Relaxed point defects in V2FeB2 (P4/mbm)

Each is one defect in a periodic cell, named by the atoms that it adds and removes. Nearby atoms may have rearranged, and its site needn't be the most stable one. Unless it was free, the lattice is the bulk crystal's, which may come from another functional.

One Fe vacancy (B32Fe15V32, net moment 2.7 μB), relaxed in r2SCAN:
79
Lattice="5.56 5.56 -6.0644 5.56 -5.56 -6.0644 -5.56 -5.56 -6.0644" pbc="T T T"
V 3.798 -6.533 -15.192
V 4.587 -3.798 -15.192
B 2.17 -6.184 -13.655
B 3.411 -4.934 -13.652
B 6.186 -3.411 -13.652
B 4.936 -2.17 -13.655
Fe 2.78 -2.78 -13.645
V 0.992 -7.339 -12.131
V 3.772 -6.547 -12.133
V 1.792 -4.562 -12.129
V 4.573 -3.772 -12.133
V 0.973 -1.762 -12.098
V 6.558 -1.792 -12.129
V 3.781 -0.992 -12.131
V 9.358 -0.973 -12.098
B 0.643 -8.922 -10.613
Fe 2.781 -8.334 -10.613
B -0.621 -7.715 -10.613
B 2.159 -6.178 -10.613
Fe 0 -5.56 -10.613
B 3.406 -4.934 -10.613
B 0.621 -3.405 -10.613
B 6.186 -3.406 -10.613
Fe 2.786 -2.781 -10.613
B -0.643 -2.198 -10.613
B 4.942 -2.159 -10.613
B 2.198 -0.643 -10.613
B 7.715 -0.621 -10.613
Fe 5.56 0 -10.613
B 3.405 0.621 -10.613
B 8.922 0.643 -10.613
V 0.992 -7.339 -9.095
V -1.792 -6.558 -9.097
V 3.772 -6.547 -9.092
V 1.792 -4.562 -9.097
V -0.992 -3.781 -9.095
V 4.573 -3.772 -9.092
V 0.973 -1.762 -9.128
V 6.558 -1.792 -9.097
V 3.781 -0.992 -9.095
V 1.762 0.973 -9.128
V 7.339 0.992 -9.095
V 4.562 1.792 -9.097
B -3.411 -6.186 -7.574
B 2.17 -6.184 -7.571
Fe 0 -5.56 -7.58
B -2.17 -4.936 -7.571
B 3.411 -4.934 -7.574
B 0.624 -3.39 -7.59
B 6.186 -3.411 -7.574
Fe -2.78 -2.78 -7.58
Fe 2.78 -2.78 -7.58
B 4.936 -2.17 -7.571
B -0.626 -2.149 -7.587
B 2.149 -0.626 -7.587
Fe 0 0 -7.588
Fe 5.56 0 -7.58
B 3.39 0.624 -7.59
B 6.184 2.17 -7.571
Fe 2.78 2.78 -7.58
B 4.934 3.411 -7.574
V 1.779 -4.568 -6.066
V -0.998 -3.768 -6.064
V 0.987 -1.788 -6.069
V 3.768 -0.998 -6.064
V 1.788 0.987 -6.069
V 4.568 1.779 -6.066
V -3.798 -4.587 -6.033
V 4.587 -3.798 -6.033
B 0.618 -3.401 -4.548
Fe 2.774 -2.778 -4.548
B -0.626 -2.154 -4.548
B 2.154 -0.626 -4.548
Fe 0 0 -4.548
B 3.401 0.618 -4.548
Fe 2.778 2.774 -4.548
V 0.987 -1.788 -3.028
V 1.788 0.987 -3.028
Fe 0 0 -1.508
